Relaxed crystal structures

(As4S4)(S8)4 (C222), relaxed in r2SCAN+rVV10:
{"group": "C222", "cell": {"a": 10.353, "b": 12.282, "c": 16.897}, "sites": [["As", "8l", 0.1413, 0.0767, 0.0536], ["S", "4g", 0, 0.1924, 0], ["S", "4i", 0, 0, 0.1373], ["S", "8l", 0.4845, 0.9175, 0.381], ["S", "8l", 0.3378, 0.8804, 0.3033], ["S", "8l", 0.4197, 0.8294, 0.1984], ["S", "8l", 0.414, 0.9579, 0.1206], ["S", "8l", 0.2327, 0.1679, 0.2477], ["S", "8l", 0.0823, 0.1361, 0.3236], ["S", "8l", 0.1593, 0.0858, 0.4293], ["S", "8l", 0.1604, 0.2142, 0.5076]]}

As2S15 (C2/c), relaxed in r2SCAN+rVV10:
{"group": "C2/c", "cell": {"a": 30.834, "b": 4.384, "c": 15.049, "beta": 120.21}, "sites": [["As", "8f", 0.0545, 0.4911, 0.2373], ["S", "4e", 0, 0.172, 0.25], ["S", "8f", 0.1183, 0.2455, 0.3752], ["S", "8f", 0.0405, 0.2013, 0.0987], ["S", "8f", 0.1802, 0.5004, 0.4076], ["S", "8f", 0.0768, 0.414, 0.0336], ["S", "8f", 0.2185, 0.2824, 0.3464], ["S", "8f", 0.1459, 0.2058, 0.09], ["S", "8f", 0.1982, 0.475, 0.2059]]}

As2S15 (R3), relaxed in r2SCAN+rVV10:
{"group": "R3", "cell": {"a": 15.256, "c": 14.007}, "sites": [["As", "3a", 0, 0, 0.1747], ["As", "9b", 0.9065, 0.833, 0.9539], ["S", "9b", 0.909, 0.8432, 0.114], ["S", "9b", 0.0884, 0.1578, 0.906], ["S", "9b", 0.442, 0.8297, 0.1082], ["S", "9b", 0.5879, 0.8845, 1.0606], ["S", "9b", 0.6724, 0.0313, 0.1072], ["S", "9b", 0.6843, 0.1248, 0.9965], ["S", "9b", 0.5819, 0.1739, 0.0167], ["S", "9b", 0.4546, 0.0851, 0.9371], ["S", "9b", 0.349, 0.9734, 0.0228], ["S", "9b", 0.3595, 0.8454, 1.001]]}

As2S15 (P1), relaxed in r2SCAN+D4:
{"group": "P1", "cell": {"a": 10.069, "b": 10.207, "c": 9.783, "alpha": 102.51, "beta": 99.83, "gamma": 95.85}, "sites": [["As", "1a", 0.175, 0.175, 0.175], ["As", "1a", 0.8684, 0.9186, 0.162], ["As", "1a", 0.0881, 0.852, 0.8782], ["As", "1a", 0.8585, 0.1309, 0.8845], ["S", "1a", 0.0437, 0.073, 0.2974], ["S", "1a", 0.2509, 0.0061, 0.0331], ["S", "1a", 0.0356, 0.2708, 0.0339], ["S", "1a", 0.9539, 0.9695, 0.7564], ["S", "1a", 0.7448, 1.0302, 1.0224], ["S", "1a", 0.9607, 0.7673, 1.0162], ["S", "1a", 0.514, 0.487, 0.2704], ["S", "1a", 0.632, 0.3629, 0.1659], ["S", "1a", 0.7664, 0.4778, 0.0869], ["S", "1a", 0.6818, 0.4784, 0.8814], ["S", "1a", 0.6044, 0.658, 0.885], ["S", "1a", 0.3968, 0.6188, 0.8624], ["S", "1a", 0.3465, 0.6606, 0.06], ["S", "1a", 0.3361, 0.4845, 0.1305], ["S", "1a", 0.2623, 0.5988, 0.4961], ["S", "1a", 0.1388, 0.6691, 0.3464], ["S", "1a", 0.0189, 0.7874, 0.4548], ["S", "1a", 0.8328, 0.6744, 0.4364], ["S", "1a", 0.8274, 0.6011, 0.6156], ["S", "1a", 0.8708, 0.4051, 0.575], ["S", "1a", 0.073, 0.4097, 0.6548], ["S", "1a", 0.1767, 0.4062, 0.4903], ["S", "1a", 0.5149, 0.2918, 0.5504], ["S", "1a", 0.3746, 0.232, 0.663], ["S", "1a", 0.4686, 0.1356, 0.807], ["S", "1a", 0.4163, 0.9307, 0.7239], ["S", "1a", 0.5707, 0.8596, 0.629], ["S", "1a", 0.5208, 0.8483, 0.4139], ["S", "1a", 0.6212, 0.016, 0.3725], ["S", "1a", 0.4881, 0.1544, 0.3575]]}

As2S11 (P1), relaxed in r2SCAN+D4:
{"group": "P1", "cell": {"a": 11.593, "b": 8.195, "c": 14.562, "alpha": 82.26, "beta": 81.99, "gamma": 90.04}, "sites": [["As", "1a", 0.274, 0.442, 0.962], ["As", "1a", 0.2697, 0.9458, 0.9692], ["As", "1a", 0.477, 0.1688, 0.0559], ["As", "1a", 0.479, 0.6783, 0.0457], ["As", "1a", 0.7573, 0.1668, 0.055], ["As", "1a", 0.7573, 0.6713, 0.0513], ["As", "1a", 0.9929, 0.4414, 0.9612], ["As", "1a", 0.9924, 0.94, 0.9642], ["S", "1a", 0.4215, 0.2726, 0.9173], ["S", "1a", 0.4164, 0.7852, 0.9103], ["S", "1a", 0.33, 0.9775, 0.1068], ["S", "1a", 0.3314, 0.4891, 0.0986], ["S", "1a", 0.1206, 0.2698, 0.0324], ["S", "1a", 0.1193, 0.7657, 0.0361], ["S", "1a", 0.8859, 0.9746, 0.1029], ["S", "1a", 0.8903, 0.4833, 0.0994], ["S", "1a", 0.8616, 0.2713, 0.9164], ["S", "1a", 0.8618, 0.7762, 0.9129], ["S", "1a", 0.6291, 0.0311, 0.9831], ["S", "1a", 0.6301, 0.5292, 0.9807], ["S", "1a", 0.9934, 1.1312, 0.3053], ["S", "1a", 0.127, 0.3, 0.2612], ["S", "1a", 0.0524, 0.9005, 0.2831], ["S", "1a", 0.2056, 0.3441, 0.3738], ["S", "1a", 0.0871, 0.7781, 0.4085], ["S", "1a", 0.3463, 0.192, 0.3798], ["S", "1a", 0.2633, 0.7943, 0.4122], ["S", "1a", 0.2981, 0.9911, 0.4784], ["S", "1a", 0.486, 0.5947, 0.2824], ["S", "1a", 0.5518, 0.833, 0.2577], ["S", "1a", 0.6156, 0.4364, 0.242], ["S", "1a", 0.7593, 0.8757, 0.3888], ["S", "1a", 0.5838, -0.1034, 0.3835], ["S", "1a", 0.7901, 0.6477, 0.4575], ["S", "1a", 0.6961, 0.3441, 0.3546], ["S", "1a", 0.8379, 0.492, 0.3599], ["S", "1a", 0.2669, 0.9854, 0.732], ["S", "1a", 0.1376, 0.8069, 0.772], ["S", "1a", 0.2009, 0.2104, 0.7592], ["S", "1a", 0.0564, 0.7702, 0.6595], ["S", "1a", 0.1688, 0.3374, 0.6342], ["S", "1a", 0.9148, 0.9209, 0.655], ["S", "1a", 0.9934, 0.3184, 0.6284], ["S", "1a", 0.9631, 1.1248, 0.5584], ["S", "1a", 0.7589, 0.53, 0.7113], ["S", "1a", 0.6986, 0.2892, 0.7324], ["S", "1a", 0.6253, 0.6782, 0.7546], ["S", "1a", 0.665, 0.2286, 0.6064], ["S", "1a", 0.5487, 0.7778, 0.6413], ["S", "1a", 0.489, 0.2477, 0.6017], ["S", "1a", 0.4074, 0.6303, 0.634], ["S", "1a", 0.4555, 0.4767, 0.5354]]}

As2S15 (P1), relaxed in r2SCAN+D4:
{"group": "P1", "cell": {"a": 7.504, "b": 6.956, "c": 19.914, "alpha": 91.43, "beta": 86.3, "gamma": 65.53}, "sites": [["As", "1a", 0.937, 0.045, 0.12], ["As", "1a", 0.2422, 0.0764, 0.9622], ["As", "1a", 0.7044, 0.1716, 0.9533], ["As", "1a", 0.0956, 0.6198, 0.9769], ["S", "1a", 0.1722, 0.1367, 0.0742], ["S", "1a", 0.6677, 0.23, 0.0661], ["S", "1a", 0.0396, 0.7012, 0.0878], ["S", "1a", 0.8094, 0.8192, 0.9345], ["S", "1a", 0.3212, 0.7327, 0.9375], ["S", "1a", 0.9547, 0.2472, 0.9147], ["S", "1a", 0.881, -0.0021, 0.3187], ["S", "1a", 0.9538, 0.6825, 0.3327], ["S", "1a", 0.5856, 0.1658, 0.3425], ["S", "1a", 0.9636, 0.5355, 0.2411], ["S", "1a", 0.4479, 0.2172, 0.2548], ["S", "1a", 0.7006, 0.5189, 0.2287], ["S", "1a", 0.3364, 0.995, 0.2412], ["S", "1a", 0.5274, 0.763, 0.1735], ["S", "1a", 0.2039, 0.8439, 0.4584], ["S", "1a", 0.0848, 0.168, 0.4537], ["S", "1a", 0.4885, 0.7182, 0.4175], ["S", "1a", 0.1117, 0.2991, 0.544], ["S", "1a", 0.665, 0.6612, 0.4957], ["S", "1a", 0.3575, 0.3596, 0.535], ["S", "1a", 0.754, -0.0966, 0.5044], ["S", "1a", 0.5807, 0.1234, 0.5782], ["S", "1a", 0.6474, 0.0984, 0.7694], ["S", "1a", 0.7635, -0.2269, 0.7701], ["S", "1a", 0.3608, 0.2267, 0.8097], ["S", "1a", 0.7355, 0.6528, 0.6779], ["S", "1a", 0.1783, 0.2773, 0.7333], ["S", "1a", 0.496, 0.5814, 0.6881], ["S", "1a", 0.0989, 0.0279, 0.7282], ["S", "1a", 0.2617, 0.8189, 0.6502]]}

As2S15 (P1), relaxed in r2SCAN+D4:
{"group": "P1", "cell": {"a": 12.424, "b": 7.558, "c": 11.634, "alpha": 111.56, "beta": 71.71, "gamma": 91.65}, "sites": [["As", "1a", 0.943, 0.101, 0.229], ["As", "1a", 0.8283, 0.9359, 0.9431], ["As", "1a", 0.1284, 0.0978, 0.8988], ["As", "1a", 0.0652, 0.6269, 0.9451], ["S", "1a", 0.793, 0.0928, 0.1598], ["S", "1a", 0.0751, 0.2422, 0.1181], ["S", "1a", 0.0148, 0.7956, 0.1615], ["S", "1a", 0.1928, 0.7973, 0.8546], ["S", "1a", 0.9056, 0.6417, 0.8958], ["S", "1a", 0.9672, 0.0823, 0.847], ["S", "1a", 0.279, 0.5378, 1.0618], ["S", "1a", 0.373, 0.7633, 1.0528], ["S", "1a", 0.3833, 0.2865, 0.9522], ["S", "1a", 0.421, 0.8686, 0.218], ["S", "1a", 0.4284, 0.2016, 0.0804], ["S", "1a", 0.583, 0.7565, 0.1795], ["S", "1a", 0.5875, 0.2819, 0.0827], ["S", "1a", 0.5713, 0.532, 0.2406], ["S", "1a", 0.7584, 0.2515, 0.7259], ["S", "1a", 0.6738, 0.0113, 0.7148], ["S", "1a", 0.6419, 0.4887, 0.824], ["S", "1a", 0.647, 0.9014, 0.5363], ["S", "1a", 0.5992, 0.564, 0.69], ["S", "1a", 0.4821, 0.9838, 0.5635], ["S", "1a", 0.4476, 0.4614, 0.6728], ["S", "1a", 0.4823, 0.214, 0.5093], ["S", "1a", 0.2735, 0.561, 0.4694], ["S", "1a", 0.1546, 0.4469, 0.5827], ["S", "1a", 0.2219, 0.846, 0.5306], ["S", "1a", 0.0394, 0.33, 0.4899], ["S", "1a", 0.148, 0.8752, 0.4031], ["S", "1a", 0.8998, 0.5253, 0.558], ["S", "1a", 0.9736, 0.905, 0.4869], ["S", "1a", -0.0845, 0.6419, 0.421]]}

(As4S5)(S8)3 (P1), relaxed in r2SCAN+D4:
{"group": "P1", "cell": {"a": 7.91, "b": 12.698, "c": 9.663, "alpha": 107.1, "beta": 103.18, "gamma": 87.99}, "sites": [["As", "1a", 0.172, 0.173, 0.18], ["As", "1a", 0.9032, 0.9172, 0.1514], ["As", "1a", 0.2083, 0.906, 0.917], ["As", "1a", 0.9274, -0.0035, 0.8253], ["S", "1a", 0.0229, 0.085, 0.2886], ["S", "1a", 0.3607, 0.0525, 0.0841], ["S", "1a", -0.0061, 0.1715, -0.0396], ["S", "1a", 0.7455, -0.0609, -0.0628], ["S", "1a", 1.1158, 0.8196, 0.0582], ["S", "1a", 0.534, 0.4102, 0.2726], ["S", "1a", 0.717, 0.3246, 0.1668], ["S", "1a", 0.9156, 0.4343, 0.1965], ["S", "1a", 0.8854, 0.4824, 1.0066], ["S", "1a", 0.7797, 0.6355, 1.0459], ["S", "1a", 0.5156, 0.6194, 0.9638], ["S", "1a", 0.3971, 0.6166, 0.1313], ["S", "1a", 0.3448, 0.4564, 0.1193], ["S", "1a", 0.3311, 0.6492, 0.5314], ["S", "1a", 0.139, 0.6924, 0.3767], ["S", "1a", -0.0175, 0.8016, 0.488], ["S", "1a", 0.763, 0.7189, 0.4873], ["S", "1a", 0.8036, 0.6765, 0.6815], ["S", "1a", 0.8836, 0.5164, 0.6402], ["S", "1a", 0.1476, 0.5206, 0.7189], ["S", "1a", 0.2675, 0.4975, 0.5446], ["S", "1a", 0.6776, 0.2824, 0.6652], ["S", "1a", 0.4506, 0.3016, 0.7373], ["S", "1a", 0.4317, 0.1837, 0.8399], ["S", "1a", 0.2762, 1.0566, 0.6857], ["S", "1a", 0.4347, 0.9335, 0.6025], ["S", "1a", 0.4595, 0.9438, 0.3999], ["S", "1a", 0.6855, 0.0315, 0.4326], ["S", "1a", 0.6254, 0.1923, 0.4453]]}

(As4S5)(S8)3 (P1), relaxed in r2SCAN+rVV10:
{"group": "P1", "cell": {"a": 7.874, "b": 12.617, "c": 9.593, "alpha": 107.24, "beta": 103.24, "gamma": 87.95}, "sites": [["As", "1a", 0.172, 0.173, 0.18], ["As", "1a", 0.9009, 0.9155, 0.15], ["As", "1a", 0.2068, 0.9039, 0.913], ["As", "1a", 0.9247, -0.0044, 0.8216], ["S", "1a", 0.0218, 0.0845, 0.2891], ["S", "1a", 0.3609, 0.0511, 0.0826], ["S", "1a", -0.0071, 0.1717, -0.0414], ["S", "1a", 0.7419, -0.0619, -0.0655], ["S", "1a", 1.1141, 0.817, 0.0553], ["S", "1a", 0.5331, 0.409, 0.2726], ["S", "1a", 0.7176, 0.3227, 0.1665], ["S", "1a", 0.916, 0.434, 0.1966], ["S", "1a", 0.8858, 0.4808, 1.004], ["S", "1a", 0.7791, 0.6351, 1.0426], ["S", "1a", 0.5135, 0.6184, 0.9597], ["S", "1a", 0.3952, 0.6159, 0.129], ["S", "1a", 0.3428, 0.4546, 0.1172], ["S", "1a", 0.3315, 0.6471, 0.5289], ["S", "1a", 0.1382, 0.6905, 0.3726], ["S", "1a", -0.0178, 0.8014, 0.4855], ["S", "1a", 0.7606, 0.7189, 0.4845], ["S", "1a", 0.8019, 0.676, 0.6801], ["S", "1a", 0.881, 0.5143, 0.6368], ["S", "1a", 0.1461, 0.5181, 0.7172], ["S", "1a", 0.2676, 0.4942, 0.5419], ["S", "1a", 0.6784, 0.2818, 0.6649], ["S", "1a", 0.4515, 0.302, 0.7395], ["S", "1a", 0.4324, 0.1826, 0.8415], ["S", "1a", 0.2738, 1.0559, 0.6849], ["S", "1a", 0.4317, 0.931, 0.6001], ["S", "1a", 0.4559, 0.9412, 0.3956], ["S", "1a", 0.6834, 0.0293, 0.429], ["S", "1a", 0.6228, 0.1914, 0.4427]]}

(As4S5)(S8)3 (P1), relaxed in r2SCAN+rVV10:
{"group": "P1", "cell": {"a": 7.42, "b": 6.672, "c": 19.774, "alpha": 90.05, "beta": 86.64, "gamma": 68.24}, "sites": [["As", "1a", 0.937, 0.045, 0.12], ["As", "1a", 0.0241, 0.1237, 0.941], ["As", "1a", 0.6596, 0.2384, 0.9729], ["As", "1a", -0.0932, 0.6583, 0.9804], ["S", "1a", 0.1366, 0.1236, 0.0439], ["S", "1a", 0.655, 0.2823, 0.0847], ["S", "1a", -0.0347, 0.707, 0.088], ["S", "1a", 0.6239, 0.9216, 0.9608], ["S", "1a", 0.1046, 0.7741, 0.9146], ["S", "1a", 0.8563, 0.0841, 0.3314], ["S", "1a", 0.9465, 0.7543, 0.3419], ["S", "1a", 0.5656, 0.2217, 0.3602], ["S", "1a", 0.9459, 0.6198, 0.2487], ["S", "1a", 0.4139, 0.2839, 0.2745], ["S", "1a", 0.6893, 0.5749, 0.2388], ["S", "1a", 0.3125, 1.0408, 0.2563], ["S", "1a", 0.5035, 0.8269, 0.1866], ["S", "1a", 0.1985, 0.8843, 0.4707], ["S", "1a", 0.0863, 0.2168, 0.4666], ["S", "1a", 0.4788, 0.7659, 0.4298], ["S", "1a", 0.1169, 0.3408, 0.5586], ["S", "1a", 0.6591, 0.7002, 0.5084], ["S", "1a", 0.3663, 0.4072, 0.5512], ["S", "1a", 0.7522, -0.0466, 0.519], ["S", "1a", 0.5863, 0.1633, 0.5942], ["S", "1a", 0.6676, 0.1287, 0.7863], ["S", "1a", 0.7839, -0.2046, 0.785], ["S", "1a", 0.3875, 0.236, 0.8289], ["S", "1a", 0.7433, 0.6805, 0.6932], ["S", "1a", 0.2012, 0.3106, 0.7519], ["S", "1a", 0.4965, 0.6084, 0.7043], ["S", "1a", 0.1104, 0.0563, 0.741], ["S", "1a", 0.2707, 0.8514, 0.6638]]}

(As4S5)(S8)3 (P1), relaxed in r2SCAN+rVV10:
{"group": "P1", "cell": {"a": 9.886, "b": 9.427, "c": 10.356, "alpha": 96.57, "beta": 101.14, "gamma": 102.11}, "sites": [["As", "1a", 0.125, 0.134, 0.173], ["As", "1a", 0.898, 0.9338, 0.0724], ["As", "1a", 0.149, 0.947, 0.8558], ["As", "1a", 0.9202, 0.2317, 0.8783], ["S", "1a", 0.275, 0.0586, 0.0589], ["S", "1a", 0.0661, 0.3206, 0.0805], ["S", "1a", 1.0475, 1.1177, 0.7611], ["S", "1a", 0.7695, 0.0588, -0.0505], ["S", "1a", 0.9757, 0.7985, -0.0767], ["S", "1a", 0.6161, 0.5675, 0.2563], ["S", "1a", 0.711, 0.4176, 0.1722], ["S", "1a", 0.8097, 0.5199, 0.039], ["S", "1a", 0.6786, 0.4606, 0.8521], ["S", "1a", 0.5687, 0.6192, 0.8128], ["S", "1a", 0.3682, 0.5515, 0.846], ["S", "1a", 0.3668, 0.6515, 0.0321], ["S", "1a", 0.4052, 0.5091, 0.1638], ["S", "1a", 0.2276, 0.5469, 0.4249], ["S", "1a", 0.1419, 0.6582, 0.2814], ["S", "1a", 0.1264, 0.8559, 0.3751], ["S", "1a", 0.9192, 0.8363, 0.3921], ["S", "1a", 0.9015, 0.782, 0.5764], ["S", "1a", 0.8323, 0.5577, 0.5603], ["S", "1a", 0.0044, 0.4751, 0.6276], ["S", "1a", 0.069, 0.3908, 0.4638], ["S", "1a", 0.4953, 0.3318, 0.5248], ["S", "1a", 0.3478, 0.2194, 0.6153], ["S", "1a", 0.452, 0.1159, 0.7542], ["S", "1a", 0.42, 0.8988, 0.6728], ["S", "1a", 0.5964, 0.8757, 0.6027], ["S", "1a", 0.5571, 0.8852, 0.402], ["S", "1a", 0.6498, 0.0934, 0.3755], ["S", "1a", 0.4929, 0.2064, 0.348]]}

(As4S5)(S8)3 (P1), relaxed in r2SCAN+rVV10:
{"group": "P1", "cell": {"a": 9.197, "b": 8.682, "c": 11.825, "alpha": 90.58, "beta": 100.79, "gamma": 105.53}, "sites": [["As", "1a", 0.125, 0.134, 0.173], ["As", "1a", 0.8088, 0.7683, 0.1411], ["As", "1a", 0.1522, 0.9327, 1.0238], ["As", "1a", 0.8285, 0.0911, 0.9161], ["S", "1a", 0.5647, 0.2383, 0.0217], ["S", "1a", -0.0163, 0.2664, 0.0584], ["S", "1a", 1.0149, 0.998, 0.8646], ["S", "1a", 0.6853, -0.1077, 0.0036], ["S", "1a", 0.9967, 0.7054, 0.0691], ["S", "1a", 0.5229, 0.5326, 0.3192], ["S", "1a", 0.6954, 0.3116, 0.1839], ["S", "1a", 0.5442, 0.4374, -0.0669], ["S", "1a", 0.7223, 0.3685, 0.6736], ["S", "1a", 0.517, 0.7541, 0.7355], ["S", "1a", 0.331, 0.4634, 0.9426], ["S", "1a", 0.3621, 0.6441, 0.0661], ["S", "1a", 0.3187, 0.5478, 0.2183], ["S", "1a", 0.0428, 0.7338, 0.5167], ["S", "1a", -0.0121, 0.5644, 0.3814], ["S", "1a", 0.333, 0.938, 0.4003], ["S", "1a", 0.9608, 0.971, 0.2656], ["S", "1a", 0.8479, 0.729, 0.578], ["S", "1a", 0.8474, 0.6007, 0.7239], ["S", "1a", -0.1273, 0.2357, 0.6547], ["S", "1a", 0.0569, 0.3679, 0.4406], ["S", "1a", 0.3521, 0.148, 0.4926], ["S", "1a", 0.2361, 0.1052, 0.6272], ["S", "1a", 0.3841, 0.0661, 0.7707], ["S", "1a", 0.3409, 0.8238, 0.7878], ["S", "1a", 0.4494, 0.6719, 0.5655], ["S", "1a", 0.5227, 0.8615, 0.4668], ["S", "1a", 0.874, 0.1992, 0.4829], ["S", "1a", 0.5468, 0.3071, 0.2946]]}
